Relaxed crystal structures

Al2VBO6 (Pnma), relaxed in r2SCAN+U:
{"group": "Pbnm", "cell": {"a": 4.352, "b": 9.874, "c": 8.12}, "sites": [["Al", "8d", 0.9905, 0.6267, 0.4337], ["V", "4c", 0.9721, 0.9056, 0.25], ["B", "4c", 0.415, 0.7145, 0.25], ["O", "4c", 0.747, 0.7122, 0.25], ["O", "4c", 0.2595, 0.5821, 0.25], ["O", "8d", 0.2711, 0.7821, 0.101], ["O", "8d", 0.726, 0.9687, 0.0788]]}

BeAl2VO6 (Pnma), relaxed in r2SCAN+U:
{"group": "Pbnm", "cell": {"a": 4.415, "b": 9.611, "c": 8.144}, "sites": [["Al", "8d", 0.9906, 0.6327, 0.4295], ["V", "4c", 0.971, 0.9088, 0.25], ["Be", "4c", 0.4207, 0.7205, 0.25], ["O", "4c", 0.7755, 0.7157, 0.25], ["O", "4c", 0.2582, 0.568, 0.25], ["O", "8d", 0.2464, 0.7921, 0.0925], ["O", "8d", 0.7275, 0.9636, 0.0833]]}

BeAl2VO6 (P21/c), relaxed in r2SCAN+U:
{"group": "P2_1/c", "cell": {"a": 8.133, "b": 4.425, "c": 9.615, "beta": 88.75}, "sites": [["Al", "4e", 0.433, 0.9874, 0.632], ["Al", "4e", 0.0732, 0.9944, 0.6336], ["V", "4e", 0.2476, 0.972, 0.9094], ["Be", "4e", 0.2504, 0.4224, 0.72], ["O", "4e", 0.2509, 0.7772, 0.7153], ["O", "4e", 0.2498, 0.258, 0.567], ["O", "4e", 0.0902, 0.2512, 0.7918], ["O", "4e", 0.4044, 0.2435, 0.7914], ["O", "4e", 0.0849, 0.7264, 0.9614], ["O", "4e", 0.4168, 0.7257, 0.9659]]}

BeAl2TiO6 (Pnma), relaxed in r2SCAN+U:
{"group": "Pnma", "cell": {"a": 9.66, "b": 8.164, "c": 4.459}, "sites": [["Be", "4c", 0.2202, 0.25, 0.0755], ["Al", "8d", 0.1327, 0.0691, 0.509], ["Ti", "4c", 0.4131, 0.25, 0.5248], ["O", "4c", 0.0671, 0.25, 0.2434], ["O", "4c", 0.2139, 0.25, 0.7211], ["O", "8d", 0.0356, 0.5824, 0.2769], ["O", "8d", 0.2106, 0.5928, 0.7499]]}

Be2VO4 (Cmce), relaxed in r2SCAN+U:
{"group": "Cmce", "cell": {"a": 5.311, "b": 9.396, "c": 4.547}, "sites": [["V", "4a", 0, 0, 0], ["Be", "8f", 0, 0.3187, 0.0884], ["O", "8f", 0, 0.161, 0.2364], ["O", "8e", 0.25, 0.9024, 0.25]]}

Be4Al5V3O16 (Pm), relaxed in r2SCAN+U:
{"group": "Pm", "cell": {"a": 9.764, "b": 5.553, "c": 4.471, "beta": 90.22}, "sites": [["Al", "2c", 0, 0.2495, 0], ["Al", "2c", 0.4918, 0.2494, 0.4991], ["Al", "1a", 0.268, 0, 0.9924], ["V", "1a", 0.7647, 0, 0.5047], ["V", "1b", 0.7263, 0.5, 0.0067], ["V", "1b", 0.2268, 0.5, 0.4896], ["Be", "1a", 0.0886, 0, 0.4266], ["Be", "1a", 0.5779, 0, 0.0666], ["Be", "1b", 0.9111, 0.5, 0.5716], ["Be", "1b", 0.4063, 0.5, 0.9272], ["O", "1a", 0.0879, 0, 0.7786], ["O", "1a", 0.5746, 0, 0.7177], ["O", "1b", 0.9174, 0.5, 0.2233], ["O", "1b", 0.4132, 0.5, 0.2757], ["O", "1a", 0.4264, 0, 0.2421], ["O", "1a", 0.9386, 0, 0.2458], ["O", "1b", 0.554, 0.5, 0.7445], ["O", "1b", 0.0576, 0.5, 0.7528], ["O", "2c", 0.1615, 0.2258, 0.2465], ["O", "2c", 0.6517, 0.2286, 0.2416], ["O", "2c", 0.8379, 0.2692, 0.7443], ["O", "2c", 0.3346, 0.2626, 0.7589]]}

Be3AlV2O8 (P21/m), relaxed in r2SCAN+U:
{"group": "P2_1/m", "cell": {"a": 9.644, "b": 5.452, "c": 4.545, "beta": 90.64}, "sites": [["Al", "2d", 0.5, 0, 0.5], ["V", "2e", 0.2524, 0.25, 0.9872], ["V", "2e", 0.2232, 0.75, 0.5385], ["Be", "2e", 0.0828, 0.25, 0.4078], ["Be", "2e", 0.0641, 0.75, 0.111], ["Be", "2e", 0.4194, 0.75, 0.9377], ["O", "2e", 0.0859, 0.25, 0.7523], ["O", "2e", 0.0755, 0.75, 0.7539], ["O", "2e", 0.4151, 0.75, 0.2845], ["O", "2e", 0.4322, 0.25, 0.2467], ["O", "4f", 0.1562, -0.006, 0.2581], ["O", "4f", 0.3436, 0.979, 0.7554]]}

Be3AlCrVO8 (P21/m), relaxed in r2SCAN+U:
{"group": "P2_1/m", "cell": {"a": 9.629, "b": 5.414, "c": 4.527, "beta": 90.29}, "sites": [["Al", "2d", 0.5, 0, 0.5], ["Cr", "2e", 0.2547, 0.25, 0.9899], ["V", "2e", 0.223, 0.75, 0.5362], ["Be", "2e", 0.0839, 0.25, 0.4105], ["Be", "2e", 0.0627, 0.75, 0.1075], ["Be", "2e", 0.4181, 0.75, 0.9393], ["O", "2e", 0.0854, 0.25, 0.7528], ["O", "2e", 0.0751, 0.75, 0.7495], ["O", "2e", 0.4147, 0.75, 0.2866], ["O", "2e", 0.433, 0.25, 0.2459], ["O", "4f", 0.1584, -0.0038, 0.2521], ["O", "4f", 0.3423, 0.9813, 0.7582]]}

BeAlVSiO6 (Pna21), relaxed in r2SCAN+U:
{"group": "Pbn2_1", "cell": {"a": 4.429, "b": 9.66, "c": 7.977}, "sites": [["Al", "4a", 0.9933, 0.6276, 0.428], ["Si", "4a", 0.9986, 0.6272, 0.0687], ["V", "4a", 0.9841, 0.9025, 0.2473], ["Be", "4a", 0.4293, 0.7159, 0.2465], ["O", "4a", 0.7843, 0.7078, 0.2393], ["O", "4a", 0.2423, 0.5734, 0.2437], ["O", "4a", 0.2462, 0.7831, 0.084], ["O", "4a", 0.271, 0.7906, 0.4124], ["O", "4a", 0.7112, 0.9738, 0.0812], ["O", "4a", 0.7199, 0.9605, 0.4253]]}

Be4Al5V3O16 (Pmn21), relaxed in r2SCAN+U:
{"group": "Pmn2_1", "cell": {"a": 5.554, "b": 19.548, "c": 4.467}, "sites": [["Al", "4b", 0.2499, 0.1193, 0.5042], ["Al", "4b", 0.25, 0.3732, 0], ["Al", "2a", 0, 0.0109, 0.9937], ["V", "2a", 0, 0.2559, 0.5076], ["V", "2a", 0, 0.5096, 0.9918], ["V", "2a", 0, 0.7632, 0.5084], ["Be", "2a", 0, 0.9242, 0.4321], ["Be", "2a", 0, 0.1632, 0.0706], ["Be", "2a", 0, 0.4165, 0.4279], ["Be", "2a", 0, 0.6701, 0.0723], ["O", "2a", 0, 0.9231, 0.7856], ["O", "2a", 0, 0.161, 0.7214], ["O", "2a", 0, 0.4142, 0.7764], ["O", "2a", 0, 0.6678, 0.7238], ["O", "2a", 0, 0.0881, 0.2446], ["O", "2a", 0, 0.3427, 0.2464], ["O", "2a", 0, 0.5963, 0.2535], ["O", "2a", 0, 0.8492, 0.2493], ["O", "4b", 0.2334, 0.9589, 0.2581], ["O", "4b", 0.2296, 0.1994, 0.2453], ["O", "4b", 0.2296, 0.4537, 0.2548], ["O", "4b", 0.2299, 0.7074, 0.2452]]}

Be4Al5V3O16 (P21/m), relaxed in r2SCAN+U:
{"group": "P2_1/m", "cell": {"a": 9.76, "b": 5.554, "c": 8.946, "beta": 90.16}, "sites": [["Al", "2a", 0, 0, 0], ["Al", "2c", 0, 0, 0.5], ["Al", "4f", 0.5001, 0.0012, 0.2519], ["Al", "2e", 0.2725, 0.25, 0.4978], ["V", "2e", 0.2697, 0.25, 0.9952], ["V", "2e", 0.7695, 0.25, 0.2562], ["V", "2e", 0.7687, 0.25, 0.7516], ["Be", "2e", 0.0887, 0.25, 0.215], ["Be", "2e", 0.0889, 0.25, 0.7124], ["Be", "2e", 0.5855, 0.25, 0.0352], ["Be", "2e", 0.5867, 0.25, 0.5347], ["O", "2e", 0.0899, 0.25, 0.3902], ["O", "2e", 0.0805, 0.25, 0.887], ["O", "2e", 0.5814, 0.25, 0.3619], ["O", "2e", 0.5797, 0.25, 0.8592], ["O", "2e", 0.4395, 0.25, 0.1272], ["O", "2e", 0.4329, 0.25, 0.6223], ["O", "2e", 0.9407, 0.25, 0.1247], ["O", "2e", 0.9404, 0.25, 0.6218], ["O", "4f", 0.1603, 0.0194, 0.1274], ["O", "4f", 0.1635, 0.0243, 0.6236], ["O", "4f", 0.6593, 0.021, 0.1228], ["O", "4f", 0.6583, 0.0136, 0.6187]]}
